Relaxed crystal structures

HfNF (Pbcm), relaxed in r2SCAN:
{"group": "Pbcm", "cell": {"a": 5.153, "b": 5.34, "c": 5.46}, "sites": [["Hf", "4d", 0.1749, 0.0109, 0.25], ["N", "4c", 0.9744, 0.25, 0], ["F", "4d", 0.4577, 0.3367, 0.25]]}

AlOF (Fddd), relaxed in r2SCAN:
{"group": "Fddd", "origin": 1, "cell": {"a": 7.162, "b": 9, "c": 6.506}, "sites": [["Al", "16e", 0.204, 0, 0], ["O", "16f", 0, 0.138, 0], ["F", "16d", 0.625, 0.625, 0.625]]}

ScOF (Fddd), relaxed in r2SCAN:
{"group": "Fddd", "origin": 1, "cell": {"a": 8.038, "b": 9.948, "c": 6.964}, "sites": [["Sc", "16e", 0.2002, 0, 0], ["O", "16f", 0, 0.1343, 0], ["F", "16d", 0.625, 0.625, 0.625]]}

HfNF (Fddd), relaxed in r2SCAN:
{"group": "Fddd", "origin": 1, "cell": {"a": 8.207, "b": 10.067, "c": 7.223}, "sites": [["Hf", "16e", 0.1919, 0, 0], ["N", "16f", 0, 0.1379, 0], ["F", "16d", 0.625, 0.625, 0.625]]}

ZrNF (Fdd2), relaxed in r2SCAN:
{"group": "Fdd2", "cell": {"a": 8.575, "b": 10.322, "c": 6.807}, "sites": [["Zr", "16b", 0.187, 0.011, 0], ["N", "16b", -0.0163, 0.1312, 0.0155], ["F", "16b", 0.4198, 0.1304, 0.9557]]}

HfNF (Fdd2), relaxed in r2SCAN:
{"group": "Fdd2", "cell": {"a": 8.559, "b": 10.214, "c": 6.728}, "sites": [["Hf", "16b", 0.1857, 0.0111, 0], ["N", "16b", -0.0168, 0.1322, 0.0164], ["F", "16b", 0.4182, 0.1303, 0.9551]]}

HfNF (P21/c), relaxed in PBEsol:
{"group": "P2_1/c", "cell": {"a": 5.315, "b": 5.277, "c": 5.35, "beta": 100.59}, "sites": [["Hf", "4e", 0.3222, 0.0204, 0.2135], ["F", "4e", 0.0477, 0.3339, 0.3398], ["N", "4e", 0.462, 0.753, 0.4918]]}

RhOF (Pmn21), relaxed in r2SCAN:
{"group": "Pmn2_1", "cell": {"a": 3.075, "b": 4.787, "c": 4.537}, "sites": [["Rh", "2a", 0, 0.7809, 0.995], ["O", "2a", 0, 0.1068, 0.2497], ["F", "2a", 0, 0.4074, 0.7371]]}

HfNF (R-3m), relaxed in r2SCAN:
{"group": "R-3m", "cell": {"a": 3.623, "c": 18.231}, "sites": [["Hf", "6c", 0, 0, 0.2362], ["N", "6c", 0, 0, 0.1193], ["F", "6c", 0, 0, 0.3662]]}

HfNF (Pmmn), relaxed in r2SCAN:
{"group": "Pmmn", "origin": 2, "cell": {"a": 4.115, "b": 3.332, "c": 5.82}, "sites": [["Hf", "2b", 0.25, 0.75, 0.1574], ["N", "2a", 0.25, 0.25, 0.9296], ["F", "2a", 0.25, 0.25, 0.3989]]}

HfNF (P21/m), relaxed in r2SCAN:
{"group": "P2_1/m", "cell": {"a": 4.071, "b": 3.507, "c": 5.577, "beta": 109.74}, "sites": [["Hf", "2e", 0.3303, 0.75, 0.1741], ["N", "2e", 0.2319, 0.25, 0.9527], ["F", "2e", 0.2802, 0.25, 0.4486]]}
